Relaxed point defects in Zr3SnO8 (P-43m)

Each is one defect in a periodic cell, named by the atoms that it adds and removes. Nearby atoms may have rearranged, and its site needn't be the most stable one. Unless it was free, the lattice is the bulk crystal's, which may come from another functional.

One O vacancy (O127Sn16Zr48, charge +2), loosely relaxed in r2SCAN:
191
Lattice="10.257 10.257 0 10.257 0 -10.257 0 10.257 -10.257" pbc="T T T"
Sn 15.308 15.307 -20.469
O 11.366 11.365 -19.406
O 16.486 16.486 -19.376
O 19.361 19.36 -19.361
O 14.276 14.276 -19.053
O 8.774 8.773 -16.855
O 11.716 11.716 -16.874
O 16.809 16.809 -16.82
O 16.305 14.151 -16.62
O 14.151 16.304 -16.62
O 11.388 9.1 -16.536
O 9.1 11.388 -16.537
O 14.276 11.72 -16.496
O 11.72 14.275 -16.496
O 19.366 16.523 -16.541
O 16.523 19.366 -16.541
Sn 15.308 10.303 -15.464
Sn 10.304 15.308 -15.464
Sn 10.243 5.141 -15.374
Zr 12.828 7.705 -15.374
Sn 5.141 10.243 -15.374
Sn 10.226 10.225 -15.407
Zr 7.706 12.827 -15.374
Sn 15.404 15.403 -15.368
Zr 17.946 17.946 -15.388
Zr 12.705 12.704 -15.253
O 14.152 14.151 -14.467
O 14.254 9.124 -14.253
O 11.376 11.375 -14.254
O 16.486 11.396 -14.286
O 9.125 14.253 -14.253
O 11.396 16.486 -14.285
O 11.406 6.27 -14.245
O 9.104 9.103 -14.241
O 6.27 11.405 -14.245
O 19.366 14.23 -14.249
O 16.538 16.538 -14.234
O 14.231 19.365 -14.249
O 16.81 13.951 -13.962
O 13.952 16.809 -13.962
O 8.782 6.593 -13.921
O 6.594 8.782 -13.921
O 11.728 8.779 -13.906
O 8.779 11.728 -13.906
O 13.881 11.679 -13.859
O 11.68 13.88 -13.858
Zr 12.828 5.14 -12.809
Zr 10.249 7.69 -12.824
Zr 7.691 10.248 -12.824
Zr 12.816 10.223 -12.788
Zr 5.141 12.827 -12.809
Zr 10.224 12.816 -12.788
Zr 15.384 12.795 -12.847
Zr 12.795 15.384 -12.847
Zr 17.946 15.384 -12.826
Zr 15.384 17.946 -12.826
O 16.849 11.736 -11.768
O 13.908 13.907 -11.829
O 11.737 16.848 -11.768
O 8.774 3.66 -11.742
O 6.594 6.593 -11.732
O 11.728 6.608 -11.736
O 3.66 8.773 -11.742
O 8.771 8.771 -11.744
O 13.919 8.786 -11.729
O 6.609 11.727 -11.736
O 11.725 11.724 -11.731
O 8.786 13.919 -11.729
O 11.389 3.978 -11.415
O 9.104 6.273 -11.411
O 14.253 6.261 -11.39
O 6.274 9.103 -11.411
O 11.386 9.115 -11.399
O 16.53 9.12 -11.394
O 3.978 11.388 -11.415
O 9.116 11.385 -11.399
O 14.237 11.416 -11.367
O 19.361 11.411 -11.411
O 11.417 14.236 -11.367
O 16.524 14.23 -11.406
O 6.262 14.253 -11.391
O 9.12 16.529 -11.394
O 14.231 16.523 -11.406
O 11.411 19.36 -11.411
Sn 5.141 5.141 -10.272
Sn 10.226 5.108 -10.29
Zr 7.691 7.69 -10.266
Zr 12.816 7.726 -10.292
Sn 5.109 10.225 -10.29
Sn 15.384 10.257 -10.257
Zr 7.727 12.816 -10.292
Zr 12.832 12.832 -10.264
Zr 17.933 12.821 -10.27
Sn 10.258 15.383 -10.257
Zr 12.822 17.932 -10.27
Sn 10.274 10.273 -10.242
O 9.101 3.978 -9.127
O 6.27 6.27 -9.109
O 11.376 6.26 -9.139
O 3.979 9.1 -9.127
O 9.116 9.115 -9.129
O 14.237 9.147 -9.098
O 6.261 11.376 -9.139
O 11.413 11.413 -9.101
O 16.539 11.389 -9.125
O 9.148 14.236 -9.099
O 14.249 14.249 -9.146
O 11.39 16.539 -9.125
O 8.771 1.472 -8.785
O 6.615 3.644 -8.763
O 11.717 3.64 -8.798
O 3.645 6.614 -8.763
O 8.779 6.609 -8.787
O 13.88 6.656 -8.835
O 16.849 8.746 -8.778
O 1.473 8.771 -8.785
O 6.609 8.779 -8.787
O 11.725 8.783 -8.79
O 3.64 11.716 -8.798
O 8.784 11.725 -8.79
O 13.914 11.761 -8.754
O 6.656 13.88 -8.835
O 11.762 13.914 -8.754
O 8.747 16.849 -8.778
Zr 12.704 5.262 -7.811
Zr 5.262 12.704 -7.811
Zr 10.242 2.509 -7.748
Zr 7.706 5.14 -7.688
Zr 5.141 7.706 -7.688
Zr 10.223 7.727 -7.699
Zr 15.384 7.668 -7.72
Zr 2.51 10.242 -7.748
Zr 7.727 10.223 -7.699
Zr 17.933 10.245 -7.693
Zr 12.832 10.251 -7.683
Zr 10.252 12.832 -7.683
Zr 15.393 12.817 -7.698
Zr 7.668 15.384 -7.72
Zr 12.818 15.392 -7.698
Zr 10.245 17.932 -7.693
O 6.614 1.495 -6.613
O 3.704 3.703 -6.555
O 8.94 3.684 -6.574
O 1.495 6.614 -6.613
O 6.629 6.629 -6.631
O 11.679 6.655 -6.634
O 13.908 8.685 -6.607
O 8.786 8.785 -6.596
O 3.685 8.939 -6.574
O 6.656 11.679 -6.635
O 11.761 11.76 -6.601
O 8.686 13.907 -6.607
O 9.124 6.261 -6.261
O 6.262 9.124 -6.261
O 11.416 9.147 -6.278
O 9.147 11.416 -6.278
O 14.249 11.369 -6.266
O 11.37 14.248 -6.266
O 6.346 4.012 -6.246
O 4.012 6.345 -6.246
Zr 2.561 2.56 -5.122
Sn 5.11 5.11 -5.148
Zr 7.684 7.684 -5.114
Zr 12.795 7.668 -5.131
Sn 10.258 10.257 -5.131
Zr 7.668 12.795 -5.131
O 6.255 6.254 -4.004
O 9.12 9.12 -3.985
O 11.39 11.389 -3.976
O 4.012 4.011 -3.913
O 11.737 8.746 -3.666
O 8.747 11.736 -3.666
O 3.645 1.494 -3.644
O 1.495 3.644 -3.644
O 6.63 3.627 -3.629
O 3.627 6.629 -3.628
O 8.756 6.623 -3.634
O 6.624 8.755 -3.634
Zr 7.685 5.144 -2.574
Zr 5.144 7.684 -2.574
Zr 10.24 7.675 -2.582
Zr 7.676 10.24 -2.582
Zr 12.822 10.245 -2.582
Zr 10.245 12.821 -2.582
O 1.473 1.472 -1.487
O 6.623 6.623 -1.502
O 8.794 8.794 -1.464
O 3.685 3.684 -1.319
Zr 2.51 2.51 -0.016
Zr 7.676 7.675 -0.018
Sn 10.216 10.215 -0.042

One Sn vacancy (O128Sn15Zr48, charge -4), relaxed in r2SCAN:
191
Lattice="10.257 10.257 0 10.257 0 -10.257 0 10.257 -10.257" pbc="T T T"
Zr 12.743 12.743 -20.47
Zr 18.027 18.027 -20.471
O 11.476 11.476 -19.295
O 14.258 14.257 -19.343
O 16.514 16.513 -19.344
O 19.295 19.295 -19.294
Zr 12.744 10.299 -18.027
Zr 10.3 12.743 -18.027
Zr 20.471 18.027 -18.028
Zr 18.028 20.47 -18.028
O 13.91 13.91 -16.861
O 16.861 16.861 -16.862
O 8.794 8.792 -16.787
O 11.722 11.72 -16.788
O 11.395 9.119 -16.529
O 9.12 11.394 -16.53
O 14.258 11.428 -16.512
O 16.523 14.247 -16.522
O 11.427 14.257 -16.513
O 14.248 16.523 -16.523
O 19.343 16.512 -16.513
O 16.514 19.343 -16.514
Zr 7.693 7.692 -15.382
Sn 10.257 10.257 -15.386
Zr 12.821 12.821 -15.382
Sn 15.385 15.385 -15.386
O 16.514 11.428 -14.257
O 19.343 14.257 -14.257
O 11.427 16.513 -14.257
O 14.258 19.343 -14.258
O 11.376 6.278 -14.236
O 9.132 9.131 -14.21
O 14.236 9.137 -14.236
O 6.278 11.376 -14.235
O 11.383 11.382 -14.21
O 9.137 14.235 -14.236
O 14.249 14.248 -14.248
O 16.523 16.522 -14.248
O 8.768 6.626 -13.887
O 6.626 8.768 -13.888
O 11.744 8.77 -13.907
O 8.771 11.743 -13.908
O 13.888 11.746 -13.887
O 11.746 13.888 -13.888
O 16.863 13.908 -13.908
O 13.909 16.861 -13.91
Zr 7.693 5.13 -12.821
Zr 5.132 7.693 -12.821
Zr 10.261 7.693 -12.82
Zr 7.694 10.261 -12.821
Zr 12.82 10.253 -12.82
Zr 10.253 12.82 -12.821
Zr 15.383 12.82 -12.821
Zr 12.821 15.382 -12.821
Zr 18.029 10.297 -12.742
Zr 20.474 12.742 -12.742
Zr 10.3 18.027 -12.744
Zr 12.744 20.471 -12.744
O 8.796 3.728 -11.718
O 6.627 6.626 -11.746
O 11.743 6.604 -11.743
O 3.727 8.793 -11.721
O 8.793 8.794 -11.721
O 13.909 8.77 -11.743
O 6.606 11.743 -11.743
O 11.719 11.72 -11.721
O 16.786 11.718 -11.718
O 8.771 13.908 -11.743
O 13.888 13.887 -11.746
O 11.721 16.786 -11.72
O 19.293 11.478 -11.478
O 11.476 19.294 -11.475
O 11.396 3.982 -11.393
O 9.132 6.307 -11.382
O 14.236 6.278 -11.376
O 6.304 9.131 -11.383
O 11.4 9.113 -11.397
O 16.531 9.118 -11.393
O 3.984 11.394 -11.394
O 9.114 11.4 -11.4
O 14.207 11.382 -11.382
O 6.279 14.235 -11.376
O 11.383 14.209 -11.383
O 16.514 14.257 -11.428
O 9.12 16.53 -11.394
O 14.258 16.513 -11.428
Sn 5.129 5.128 -10.254
Sn 10.255 5.127 -10.259
Zr 7.694 7.694 -10.253
Zr 12.82 7.694 -10.261
Sn 5.128 10.257 -10.257
Sn 10.256 10.257 -10.258
Sn 15.387 10.259 -10.259
Zr 18.028 12.743 -10.297
Zr 7.694 12.82 -10.261
Zr 12.82 12.819 -10.253
Sn 10.257 15.386 -10.257
Zr 12.743 18.028 -10.3
O 9.121 3.984 -9.118
O 6.278 6.278 -9.137
O 11.382 6.302 -9.132
O 3.985 9.119 -9.12
O 9.116 9.114 -9.114
O 14.212 9.132 -9.132
O 6.304 11.382 -9.131
O 11.4 11.398 -9.114
O 16.531 11.393 -9.118
O 9.131 14.21 -9.131
O 14.236 14.235 -9.137
O 11.394 16.529 -9.12
O 6.595 3.662 -8.78
O 11.722 3.726 -8.792
O 3.663 6.594 -8.779
O 8.771 6.606 -8.77
O 13.888 6.626 -8.768
O 6.607 8.77 -8.771
O 11.724 8.79 -8.79
O 16.789 8.792 -8.792
O 3.727 11.72 -8.792
O 8.793 11.721 -8.795
O 13.909 11.743 -8.77
O 6.626 13.887 -8.767
O 11.743 13.907 -8.771
O 8.793 16.787 -8.792
O 8.725 1.532 -8.725
O 1.533 8.725 -8.724
Zr 5.152 2.561 -7.695
Zr 7.696 5.105 -7.695
Zr 12.82 5.131 -7.694
Zr 2.561 5.153 -7.696
Zr 5.104 7.695 -7.696
Zr 10.253 7.694 -7.694
Zr 15.382 7.693 -7.694
Zr 7.694 10.253 -7.694
Zr 12.82 10.26 -7.694
Zr 5.132 12.821 -7.693
Zr 10.261 12.819 -7.694
Zr 7.693 15.382 -7.693
O 6.594 1.478 -6.593
O 3.65 3.65 -6.607
O 8.779 3.663 -6.594
O 1.478 6.594 -6.594
O 6.607 6.607 -6.607
O 11.746 6.626 -6.626
O 3.663 8.779 -6.595
O 8.771 8.77 -6.605
O 13.888 8.768 -6.626
O 6.627 11.745 -6.626
O 11.744 11.743 -6.606
O 8.768 13.887 -6.626
O 6.268 3.989 -6.269
O 3.989 6.268 -6.268
O 9.138 6.278 -6.278
O 6.278 9.137 -6.278
O 11.382 9.132 -6.302
O 9.132 11.382 -6.307
O 14.236 11.376 -6.278
O 11.377 14.235 -6.278
Zr 7.696 2.561 -5.153
Zr 2.561 7.695 -5.153
Sn 5.129 0.002 -5.129
Zr 2.562 2.561 -5.105
Sn 0.003 5.128 -5.128
Sn 5.129 5.128 -5.129
Sn 10.255 5.128 -5.128
Zr 7.695 7.695 -5.105
Zr 12.821 7.694 -5.132
Sn 5.13 10.253 -5.128
Sn 10.255 10.259 -5.127
Zr 7.694 12.821 -5.13
O 3.988 3.989 -3.989
O 6.268 6.268 -3.989
O 9.121 9.118 -3.983
O 11.396 11.393 -3.984
O 3.663 1.478 -3.663
O 1.477 3.662 -3.662
O 6.607 3.65 -3.65
O 8.779 6.593 -3.663
O 6.595 8.78 -3.663
O 11.722 8.792 -3.725
O 8.796 11.718 -3.729
O 3.65 6.606 -3.65
Zr 5.104 2.561 -2.561
Zr 2.562 5.104 -2.562
Zr 7.696 5.152 -2.561
Zr 5.152 7.695 -2.562
O 1.532 1.531 -1.532
O 3.664 3.663 -1.478
O 6.594 6.594 -1.478
O 8.725 8.725 -1.532
Sn 5.128 5.128 -0.003
